Relaxed structures: P-1 HfZrO4(001) [baddeleyite (001)] on P4/nmm BiOF(001)

1 cell of HfZrO4(001) on 2 of BiOF(001), with [010] along [110]; the film is strained by +3.0% and +1.5% in the plane and −2.1% along its normal. The learned potential PET-MAD placed the film on the substrate, for up to three pairs of terminations. DFT then relaxed up to 6 Å on each side of the interface, with the rest of the substrate held and the rest of the film rigid, and the same atoms of each slab alone.

The interface (12 Bi, 12 F, 8 Hf, 44 O and 8 Zr atoms), relaxed in r2SCAN+rVV10:
84
Lattice="3.7289 3.7289 0 -3.7289 3.7289 0 0 0 51.2" pbc="T T F"
F -1.728 3.902 6.657
F 2.001 3.902 6.657
Bi -0.102 1.746 7.481
Bi -0.102 5.475 7.481
O 1.844 1.847 8.79
O -0.016 3.707 8.789
O 1.844 5.576 8.79
O -0.016 7.436 8.789
Bi -1.91 3.669 10.077
Bi 1.819 3.669 10.077
F 0.049 1.938 10.951
F 0.049 5.666 10.951
F -1.864 3.729 12.831
F 1.864 3.729 12.831
Bi 0 1.864 13.681
Bi 0 5.593 13.681
O 0 0 14.978
O -1.864 1.864 14.978
O 1.864 1.864 14.978
O 0 3.729 14.978
Bi -1.864 3.729 16.275
Bi 1.864 3.729 16.275
F 0 1.864 17.125
F 0 5.593 17.125
F -2.022 3.774 19.021
F 1.983 3.798 18.999
Bi 0 1.775 19.892
Bi 0.016 5.584 19.876
O -1.842 5.579 21.144
O -0.035 7.419 21.129
O 0.01 3.746 21.245
O 1.863 5.566 21.231
Bi 1.85 3.695 22.44
Bi -1.839 3.74 22.562
F 0.255 1.854 23.246
F 1.589 5.569 24.185
O -0.419 4.004 24.422
O 3.709 3.713 24.976
Zr -0.268 2.012 25.359
Hf -0.072 5.581 25.727
O 1.636 2.185 25.989
O 1.85 5.191 26.682
O -0.339 3.556 26.971
O -0.151 6.513 27.647
Hf 1.561 3.265 27.897
Zr -1.916 3.019 28.32
O -2.401 5.041 28.561
O 2.149 4.793 29.275
O 0.041 3.321 29.507
O -2.836 3.081 30.246
Zr 0.379 1.376 30.464
Hf 0.61 4.858 30.897
O -1.392 5.385 31.118
O 2.536 4.533 31.863
O 0.313 2.956 32.05
O 0.512 5.832 32.795
Hf 2.239 2.633 33.015
Zr -1.261 2.388 33.449
O -1.772 4.41 33.669
O 2.806 4.163 34.419
O 0.675 2.707 34.61
O -2.2 2.461 35.36
Zr -2.713 4.485 35.579
Hf 1.246 4.238 36.012
O -0.755 4.764 36.232
O 3.172 3.912 36.977
O 0.95 2.336 37.165
O 1.148 5.212 37.91
Hf -0.853 5.742 38.13
Zr -0.625 1.767 38.564
O -1.135 3.79 38.783
O 3.417 3.555 39.495
O 1.333 2.057 39.808
O -1.601 1.831 40.437
Zr -2.023 3.857 40.743
Hf 1.931 3.628 41.119
O -0.1 4.069 41.435
O 0.085 7.11 41.998
O -2.05 5.396 42.532
O 1.848 4.778 42.962
Hf -0.115 5.029 43.386
Zr -0.033 1.113 43.657
O -0.28 3.194 44.158
O -0.038 6.77 44.531

The strained slab of P-1 HfZrO4(001) [baddeleyite (001)] alone (8 Hf, 32 O and 8 Zr atoms), relaxed in r2SCAN+rVV10:
48
Lattice="3.7289 3.7289 0 -3.7289 3.7289 0 0 0 33.6" pbc="T T F"
O -0.208 3.842 6.787
O 0.044 7.409 7.181
Zr -0.213 2.045 7.654
Hf -0.131 5.578 7.935
O 1.636 2.104 8.346
O 1.806 5.21 8.789
O -0.328 3.488 9.317
O -0.15 6.516 9.893
Hf 1.557 3.241 10.197
Zr -1.947 3.016 10.574
O -2.378 5.036 10.87
O 2.154 4.811 11.506
O 0.065 3.317 11.815
O -2.839 3.079 12.531
Zr 0.377 1.375 12.749
Hf 0.608 4.856 13.182
O -1.394 5.383 13.403
O 2.534 4.531 14.148
O 0.311 2.954 14.335
O 0.51 5.83 15.08
Hf 2.237 2.631 15.3
Zr -1.263 2.386 15.734
O -1.774 4.408 15.954
O 2.804 4.161 16.704
O 0.672 2.705 16.895
O -2.202 2.459 17.645
Zr -2.715 4.483 17.863
Hf 1.244 4.236 18.296
O -0.758 4.763 18.517
O 3.17 3.911 19.262
O 0.947 2.334 19.45
O 1.146 5.21 20.195
Hf -0.856 5.74 20.415
Zr -0.627 1.766 20.848
O -1.138 3.788 21.068
O 3.415 3.553 21.78
O 1.33 2.055 22.093
O -1.604 1.829 22.722
Zr -2.026 3.855 23.027
Hf 1.929 3.627 23.404
O -0.103 4.067 23.72
O 0.083 7.108 24.283
O -2.052 5.394 24.817
O 1.846 4.777 25.247
Hf -0.117 5.027 25.671
Zr -0.035 1.112 25.942
O -0.282 3.193 26.443
O -0.04 6.769 26.816

The interface (12 Bi, 12 F, 8 Hf, 44 O and 8 Zr atoms), relaxed in r2SCAN+rVV10:
84
Lattice="3.7289 3.7289 0 -3.7289 3.7289 0 0 0 51.2" pbc="T T F"
F -1.728 3.902 6.656
F 2.001 3.902 6.656
Bi -0.102 1.746 7.48
Bi -0.102 5.475 7.48
O 1.844 1.847 8.789
O -0.016 3.707 8.787
O 1.844 5.576 8.789
O -0.016 7.436 8.787
Bi -1.91 3.669 10.076
Bi 1.819 3.669 10.076
F 0.049 1.938 10.95
F 0.049 5.666 10.95
F -1.864 3.729 12.83
F 1.864 3.729 12.83
Bi 0 1.864 13.679
Bi 0 5.593 13.679
O 0 0 14.977
O -1.864 1.864 14.977
O 1.864 1.864 14.977
O 0 3.729 14.977
Bi -1.864 3.729 16.274
Bi 1.864 3.729 16.274
F 0 1.864 17.124
F 0 5.593 17.124
F -1.92 3.611 19.002
F 1.841 3.866 19.024
Bi 0.01 1.845 19.865
Bi 0.089 5.593 19.886
O -1.822 1.894 21.125
O 0.02 3.7 21.136
O -3.695 3.728 21.225
O -1.871 5.578 21.235
Bi -1.823 3.74 22.434
Bi 1.856 3.702 22.545
F 0.019 5.311 23.258
F 0.025 0.242 24.169
O 1.612 2.262 24.407
O -1.856 1.883 24.974
Hf -0.164 5.868 25.35
Zr 0.007 1.928 25.705
O -0.308 3.968 25.971
O -3.336 3.715 26.673
O 2.061 2.214 26.961
O -0.894 1.996 27.651
Zr -1.362 4.025 27.889
Hf 2.598 3.767 28.315
O 0.594 4.265 28.557
O -2.924 3.434 29.269
O -1.412 5.572 29.497
O 2.52 4.714 30.228
Hf 0.519 5.244 30.448
Zr 0.747 1.27 30.882
O 0.237 3.292 31.102
O -2.643 3.045 31.852
O -1.046 5.318 32.042
O -0.192 1.343 32.793
Zr -0.705 3.367 33.011
Hf -0.474 6.849 33.444
O 1.253 3.646 33.665
O -2.277 2.794 34.41
O -0.771 4.947 34.597
O 3.156 4.094 35.342
Hf 1.155 4.624 35.562
Zr -2.345 4.378 35.996
O 0.873 2.672 36.216
O -2.007 2.425 36.966
O -0.41 4.697 37.157
O 0.445 0.723 37.907
Zr -0.068 2.746 38.126
Hf 0.162 6.228 38.559
O 1.889 3.026 38.779
O -1.64 2.206 39.479
O -0.1 4.321 39.797
O 0.084 7.249 40.418
Hf 1.807 3.948 40.727
Zr -1.715 3.73 41.099
O 1.607 2.039 41.433
O -1.465 1.834 41.975
O 0.317 3.975 42.537
O -2.838 3.799 42.959
Zr 0.682 2.039 43.428
Hf 0.851 5.675 43.625
O -1.189 5.891 44.17
O -1.097 1.938 44.525

The strained slab of P-1 HfZrO4(001) [baddeleyite (001)] alone (8 Hf, 32 O and 8 Zr atoms), relaxed in r2SCAN+rVV10:
48
Lattice="3.7289 3.7289 0 -3.7289 3.7289 0 0 0 33.6" pbc="T T F"
O 1.783 2.079 6.778
O 1.882 5.571 7.172
Hf -0.18 5.801 7.686
Zr 0.013 1.982 7.89
O -0.216 3.95 8.343
O -3.355 3.771 8.782
O 2.148 2.189 9.323
O -0.904 1.986 9.892
Zr -1.332 4.014 10.207
Hf 2.606 3.799 10.581
O 0.605 4.232 10.879
O -2.94 3.423 11.509
O -1.404 5.541 11.819
O 2.527 4.716 12.525
Hf 0.526 5.246 12.745
Zr 0.754 1.272 13.179
O 0.243 3.294 13.399
O -2.636 3.047 14.149
O -1.039 5.32 14.339
O -0.185 1.345 15.09
Zr -0.698 3.369 15.308
Hf -0.467 6.851 15.741
O 1.26 3.649 15.962
O -2.27 2.797 16.707
O -0.764 4.949 16.894
O 3.163 4.096 17.639
Hf 1.162 4.626 17.86
Zr -2.338 4.381 18.293
O 0.88 2.674 18.513
O -2 2.427 19.263
O -0.403 4.7 19.454
O 0.452 0.725 20.205
Zr -0.061 2.749 20.423
Hf 0.169 6.231 20.856
O 1.896 3.028 21.076
O -1.633 2.209 21.776
O -0.093 4.323 22.094
O 0.091 7.251 22.715
Hf 1.814 3.951 23.024
Zr -1.708 3.732 23.396
O 1.614 2.041 23.73
O -1.458 1.836 24.272
O 0.324 3.978 24.834
O -2.831 3.802 25.256
Zr 0.689 2.042 25.726
Hf 0.858 5.678 25.921
O -1.182 5.894 26.467
O -1.09 1.94 26.822
